Relaxed structures: Zn0.6875Cd0.3125Se/Zn0.8125Cd0.1875Se0.5625Te0.4375 on Zn0.8125Cd0.1875Se0.5625Te0.4375(001)

Each layer is strained to the substrate's lattice, and an alloy is one quasirandom cell.

Bulk Zn0.6875Cd0.3125Se, strained in its (001) plane (5 Cd, 16 Se and 11 Zn atoms), relaxed in r2SCAN+rVV10:
32
Lattice="8.3792 0 0 0 8.3792 0 0 0 11.2313" pbc="T T T"
Zn 0.016 0.018 0.796
Cd 4.175 0.03 0.792
Zn 0.016 4.164 0.807
Zn 4.175 4.167 0.794
Se 6.284 4.173 2.143
Se 1.978 0 2.235
Se 6.401 0.006 2.206
Se 2.098 4.187 2.171
Zn 2.06 2.102 3.51
Zn 6.32 2.098 3.505
Zn 2.063 6.276 3.516
Zn 6.323 6.274 3.51
Se 4.189 1.988 4.757
Se 4.183 6.388 4.785
Se 0.001 2.109 4.876
Se 0.015 6.273 4.904
Zn 0.019 0.018 6.224
Zn 4.168 0.015 6.218
Zn 0.018 4.176 6.222
Cd 4.154 4.174 6.223
Se 6.282 0.006 7.513
Se 2.094 0.112 7.612
Se 6.396 4.19 7.591
Se 1.967 4.081 7.692
Zn 2.056 2.087 9.125
Cd 6.328 2.081 9.143
Cd 2.052 6.302 9.109
Cd 6.332 6.304 9.127
Se 4.08 2.207 10.533
Se 4.19 6.175 10.634
Se 0.112 2.081 10.663
Se 0.006 6.288 10.764

Bulk Zn0.8125Cd0.1875Se0.5625Te0.4375, strained in its (001) plane (3 Cd, 9 Se, 7 Te and 13 Zn atoms), relaxed in r2SCAN+rVV10:
32
Lattice="8.3792 0 0 0 8.3792 0 0 0 11.8264" pbc="T T T"
Zn 8.322 4.187 0.628
Cd 4.273 4.287 0.715
Zn 0.007 8.373 0.73
Zn 4.169 8.318 0.818
Se 6.31 0.046 2.069
Se 6.43 4.125 2.182
Se 2.056 8.321 2.158
Te 1.988 4.233 2.28
Zn 6.338 2.052 3.48
Zn 2.057 1.946 3.584
Cd 6.331 6.317 3.665
Zn 2.045 6.425 3.762
Te 4.231 1.965 5.022
Se 4.111 6.437 5.113
Te 8.35 2.047 5.161
Se 0.071 6.32 5.238
Zn 0.011 4.273 6.591
Cd 4.17 4.259 6.578
Zn 4.276 8.319 6.698
Zn 8.287 8.284 6.691
Se 6.304 8.325 8.142
Te 2.072 8.344 8.156
Te 1.994 4.225 8.285
Te 6.378 4.226 8.253
Zn 6.409 1.954 9.591
Zn 1.957 2.053 9.701
Zn 6.315 6.417 9.716
Zn 2.063 6.334 9.824
Te 4.206 1.978 11.028
Se 8.35 2.046 11.142
Se 4.218 6.443 11.058
Se 8.345 6.326 11.162

A superlattice of the two layers (11 Cd, 38 Se, 10 Te and 37 Zn atoms), relaxed in r2SCAN:
96
Lattice="8.3792 0 0 0 8.3792 0 0 0 34.6038" pbc="T T T"
Zn 0.024 4.254 0.722
Zn 4.181 4.257 0.706
Zn 0.005 8.312 0.736
Cd 4.2 8.317 0.724
Se 2.107 4.205 2.101
Se 6.288 4.227 2.079
Se 6.406 8.34 2.174
Se 1.988 8.359 2.165
Zn 2.065 2.096 3.431
Zn 6.32 2.104 3.421
Zn 2.065 6.275 3.485
Zn 6.325 6.268 3.517
Se 4.191 1.989 4.694
Se 0.002 2.102 4.808
Se 4.176 6.378 4.775
Se 0.025 6.26 4.891
Zn 0.015 0.021 6.19
Zn 4.167 0.023 6.181
Zn 0.013 4.147 6.194
Cd 4.15 4.153 6.204
Se 6.28 0.003 7.49
Se 2.092 0.112 7.59
Se 6.394 4.174 7.575
Se 1.962 4.064 7.675
Zn 2.056 2.078 9.124
Cd 6.329 2.068 9.14
Cd 2.054 6.295 9.088
Cd 6.334 6.298 9.113
Se 4.079 2.195 10.535
Se 4.188 6.167 10.631
Se 0.114 2.068 10.664
Se 0.01 6.274 10.759
Zn 0.027 0.003 12.034
Cd 4.162 0.019 12.035
Zn 0.018 4.149 12.049
Zn 4.175 4.157 12.032
Se 6.402 0.016 13.434
Se 2.098 4.181 13.425
Se 6.283 4.157 13.391
Se 1.974 8.374 13.501
Zn 6.319 6.284 14.726
Zn 2.057 2.103 14.783
Zn 6.319 2.082 14.78
Zn 2.055 6.264 14.787
Se 4.184 1.982 16.041
Se 4.204 6.404 16.024
Se 0.002 2.109 16.17
Se 8.355 6.266 16.155
Zn 4.167 0.001 17.506
Cd 4.234 4.201 17.467
Zn 8.33 4.193 17.512
Zn 0.005 8.374 17.501
Se 6.287 0.07 18.816
Se 2.075 8.343 18.913
Se 6.38 4.127 18.974
Te 2.01 4.237 19.115
Zn 6.331 2.055 20.272
Zn 2.058 1.939 20.387
Cd 6.303 6.34 20.43
Zn 2.066 6.456 20.551
Te 4.23 1.965 21.828
Se 4.114 6.447 21.924
Te 8.344 2.058 21.954
Se 0.061 6.339 22.004
Zn 0.01 4.298 23.386
Cd 4.163 4.26 23.386
Zn 4.278 8.325 23.508
Zn 8.281 8.289 23.483
Se 6.305 8.331 24.946
Te 2.067 8.36 24.955
Te 1.987 4.242 25.1
Te 6.38 4.234 25.061
Zn 6.408 1.955 26.402
Zn 1.956 2.06 26.517
Zn 6.314 6.426 26.528
Zn 2.063 6.362 26.637
Te 4.209 1.972 27.853
Se 4.22 6.458 27.88
Se 8.346 2.03 27.963
Se 8.341 6.356 27.981
Zn 8.309 4.193 29.231
Cd 4.285 4.291 29.355
Zn 0.006 8.376 29.434
Zn 4.179 8.32 29.495
Se 6.303 0.04 30.792
Se 6.448 4.134 30.817
Te 1.968 4.243 30.866
Se 2.078 8.322 30.87
Zn 2.071 2.005 32.225
Zn 6.354 2.083 32.159
Cd 6.346 6.28 32.376
Zn 2.045 6.363 32.431
Te 4.227 2.177 33.688
Te 0.001 2.071 33.825
Se 4.101 6.19 33.787
Se 0.099 6.302 33.946
